Relaxed surfaces of TlHg3Cd3SnSb3Se12 (R3)

Miller indices refer to the conventional cell with roughly a = 15.8 Å, c = 9.7 Å. A slab's termination, or an adsorbate's site, needn't be the most stable one. Unless it was free, the lattice is the bulk crystal's, which may come from another functional.

A (10-11) slab (6 Cd, 6 Hg, 6 Sb, 24 Se, 2 Sn and 2 Tl atoms), relaxed in r2SCAN+rVV10 with the first 19 atoms held:
46
Lattice="9.6768 0 0 -3.2295 9.122 0 0 0 28.5956" pbc="T T F"
Hg -1.6 7.991 11.202
Se 4.041 2.536 12.73
Se 0.997 4.629 12.743
Sn 4.655 6.586 12.689
Hg 4.866 0.025 13.16
Cd 8.049 4.507 13.164
Sb 1.554 2.169 13.316
Se 7.5 0.053 13.442
Se -2.453 6.986 13.501
Hg 4.837 3.449 15.142
Cd 1.562 5.742 15.095
Se 0.315 8.09 15.248
Se 7.481 2.983 15.273
Se 4.175 6.008 15.307
Tl 6.016 8.512 16.03
Sb 5.058 0.013 17.075
Se 3.576 2.127 17.1
Se 0.801 4.117 17.061
Sb 7.973 4.762 17.092
Se 0.927 1.79 7.018
Se 6.656 3.647 7.261
Se 0.896 7.589 7.355
Cd 8.137 1.561 7.587
Hg -1.468 8.619 7.626
Tl 1.966 3.905 9.045
Sb -1.579 4.681 9.044
Sb 4.735 0.166 9.13
Se 4.039 8.725 9.11
Se 6.744 6.871 9.158
Se 0.993 1.481 10.887
Se 6.795 3.568 11.044
Cd 7.992 1.206 11.122
Se 1.04 7.603 11.081
Se 4.376 6.157 18.786
Se 7.473 3.093 19.019
Cd 1.777 5.711 19.016
Se 0.442 8.026 18.981
Hg 4.827 3.559 19.106
Sn 1.57 2.143 20.115
Cd 5.122 0.271 20.702
Hg -1.371 5.04 20.687
Se 7.58 0.137 21.244
Se -2.4 7.265 21.22
Se 1.095 4.48 21.284
Sb 4.781 6.758 21.337
Se 3.891 2.439 21.372

A (02-21) slab (6 Cd, 6 Hg, 6 Sb, 24 Se, 2 Sn and 2 Tl atoms), relaxed in r2SCAN+rVV10 with the first 17 atoms held:
46
Lattice="11.1704 0 0 0.0101 11.1704 0 0 0 25.5991" pbc="T T F"
Se 1.213 1.181 10.998
Se 9.95 9.965 11.022
Se 6.792 1.754 11.547
Se 4.382 9.435 11.482
Se 9.396 4.374 11.595
Se 1.741 6.88 11.564
Tl 4.849 6.327 12.035
Hg 0.016 2.756 12.803
Cd 0.015 8.43 12.814
Hg 2.839 11.145 12.791
Cd 8.336 11.134 12.785
Se 1.825 4.38 13.949
Se 4.404 1.781 13.988
Se 9.42 6.817 13.981
Se 6.764 9.349 13.983
Se 9.874 1.215 14.511
Se 1.213 10.001 14.6
Hg 8.432 5.438 8.101
Cd 3.081 5.47 8.227
Se 3.885 1.177 8.275
Se 6.988 3.491 8.301
Se 1.224 3.814 8.324
Se 9.972 7.357 8.311
Se 7.447 10.186 8.257
Se 4.742 7.128 8.827
Sn 2.618 8.703 9.636
Cd 5.629 11.169 9.844
Sb 8.689 2.384 9.944
Sb 8.156 8.468 9.921
Sb 3.015 2.725 10.016
Hg 0.047 5.541 10.104
Hg 5.694 0.05 15.49
Sb 2.466 2.549 15.62
Sn 8.307 3.116 15.605
Cd 0.023 5.543 15.634
Sb 2.721 8.167 15.628
Sb 8.787 8.691 15.612
Tl 11.007 0.796 17.277
Se 10.217 3.747 17.27
Se 3.614 4.161 17.28
Se 7.709 7.068 17.347
Se 1.009 7.369 17.252
Se 3.789 9.984 17.266
Se 7.389 1.022 17.361
Cd 5.525 2.641 17.482
Hg 5.769 8.528 17.513

A (0001) slab (12 Cd, 12 Hg, 12 Sb, 48 Se, 4 Sn and 4 Tl atoms), relaxed in r2SCAN+rVV10 with the first 33 atoms held:
92
Lattice="15.8044 0 0 7.9022 13.6871 0 0 0 26.9342" pbc="T T F"
Sn 7.902 4.562 11.937
Cd 9.835 1.093 12.475
Hg 5.919 1.154 12.523
Hg 11.845 4.549 12.523
Cd 3.931 4.623 12.475
Hg 5.943 7.984 12.523
Cd 9.94 7.971 12.475
Sb 15.787 4.771 12.558
Sb 12.042 11.316 12.558
Sb 19.584 11.287 12.558
Tl 15.804 9.125 12.805
Se 3.528 0.083 13.08
Se 12.225 0.078 13.062
Se 13.969 3.014 13.08
Se 1.858 3.061 13.062
Se 9.625 10.548 13.062
Se 6.21 10.59 13.08
Se 12.314 7.081 13.291
Se 19.32 7.124 13.291
Se 15.78 13.169 13.291
Se 9.71 3.451 13.643
Se 6.036 3.552 13.643
Se 7.961 6.684 13.643
Sn 0 0 15.158
Cd 11.833 0.061 15.697
Cd 2.038 3.409 15.697
Hg 13.845 3.422 15.745
Cd 9.835 10.217 15.697
Hg 21.723 10.279 15.745
Hg 11.845 13.673 15.745
Sb 7.885 0.208 15.779
Sb 11.681 6.725 15.779
Sb 4.14 6.754 15.779
Se 13.262 1.34 7.666
Se 2.429 1.531 7.669
Se 8.013 10.815 7.666
Sn 15.806 9.125 8.403
Tl 7.902 13.686 9.195
Cd 17.812 5.522 9.636
Cd 11.68 9.186 9.635
Cd 17.921 12.666 9.635
Se 9.731 1.476 9.81
Se 6.056 1.588 9.789
Se 4.313 4.52 9.809
Se 11.399 4.452 9.79
Hg 13.588 5.681 9.767
Se 6.249 7.644 9.79
Se 9.661 7.689 9.809
Hg 19.897 8.928 9.767
Hg 13.929 12.765 9.767
Sb 12.409 1.932 9.855
Sb 3.369 1.974 9.858
Sb 7.926 9.779 9.855
Se 15.706 4.067 10.017
Se 20.234 11.57 10.017
Se 11.473 11.737 10.017
Se 17.513 8.042 10.173
Se 14.014 8.188 10.171
Se 15.889 11.145 10.173
Tl 7.904 4.566 16.039
Se 17.498 6.007 16.227
Se 12.257 9.217 16.228
Se 17.658 12.15 16.224
Se 14.063 6.011 16.375
Se 19.368 9.175 16.366
Se 13.978 12.188 16.372
Se 4.384 2.53 16.504
Se 11.421 2.532 16.502
Se 7.9 8.621 16.494
Se 15.869 2.154 16.887
Se 9.734 12.554 16.886
Se 21.81 12.665 16.887
Sn 15.8 9.119 18.292
Cd 17.671 5.48 18.809
Cd 11.718 9.308 18.813
Cd 18.018 12.555 18.81
Sb 3.637 1.946 18.947
Sb 12.289 2.17 18.947
Sb 7.773 9.534 18.946
Tl 15.805 0.004 19.101
Hg 13.829 5.686 19.347
Hg 19.76 9.116 19.328
Hg 13.815 12.543 19.343
Se 6.004 1.317 19.725
Se 11.652 4.535 19.724
Se 6.037 7.796 19.701
Se 10.218 1.117 19.973
Se 3.749 4.261 19.986
Se 15.893 6.967 20.032
Se 9.72 8.254 19.961
Se 13.892 10.116 20.033
Se 17.625 10.269 20.028

A (11-20) slab (6 Cd, 6 Hg, 6 Sb, 24 Se, 2 Sn and 2 Tl atoms), relaxed in r2SCAN+rVV10 with the first 18 atoms held:
46
Lattice="9.6651 0 0 -3.2217 9.1247 0 0 0 28.6972" pbc="T T F"
Se 8.892 2.001 12.698
Se -0.984 9.042 12.712
Sb 4.937 6.962 12.963
Hg 4.902 0.014 13.126
Cd -1.589 4.502 13.114
Sb 1.715 2.371 13.323
Se 5.442 4.484 13.506
Se 2.448 6.606 13.595
Hg 8.124 1.141 15.126
Hg -1.541 7.97 15.102
Se 5.459 1.548 15.25
Se -0.421 5.573 15.219
Se 5.459 7.659 15.393
Se 2.448 0.518 17.061
Se -0.421 2.441 17.144
Tl 1.962 4.562 17.086
Sn 7.538 4.562 17.086
Sb 1.715 8.916 17.069
Se 3.649 4.758 5.566
Hg 4.955 3.15 6.925
Hg 1.598 5.186 6.862
Se -0.822 5.667 7.237
Se 6.161 0.987 7.269
Se 5.76 5.037 9.109
Se 2.819 6.885 9.148
Sn 1.31 9.062 9.069
Sb -1.46 4.253 9.254
Tl 5.086 8.894 9.367
Se 2.246 3.16 10.921
Se 6.014 1.117 11.046
Cd 4.888 3.518 11.047
Se -0.981 6.068 11.087
Cd 1.639 5.762 11.177
Se 5.34 7.552 18.889
Se 5.444 1.466 19.031
Se -0.409 5.721 18.963
Cd -1.735 8.019 18.951
Cd 8.087 1.03 19.065
Sb 1.6 2.328 20.453
Hg 7.758 4.533 20.654
Cd 1.435 8.702 20.657
Se 2.421 6.448 21.217
Se 2.162 0.007 21.365
Se -0.748 2.153 21.395
Sb 4.895 7.005 21.442
Se 5.424 4.5 21.543
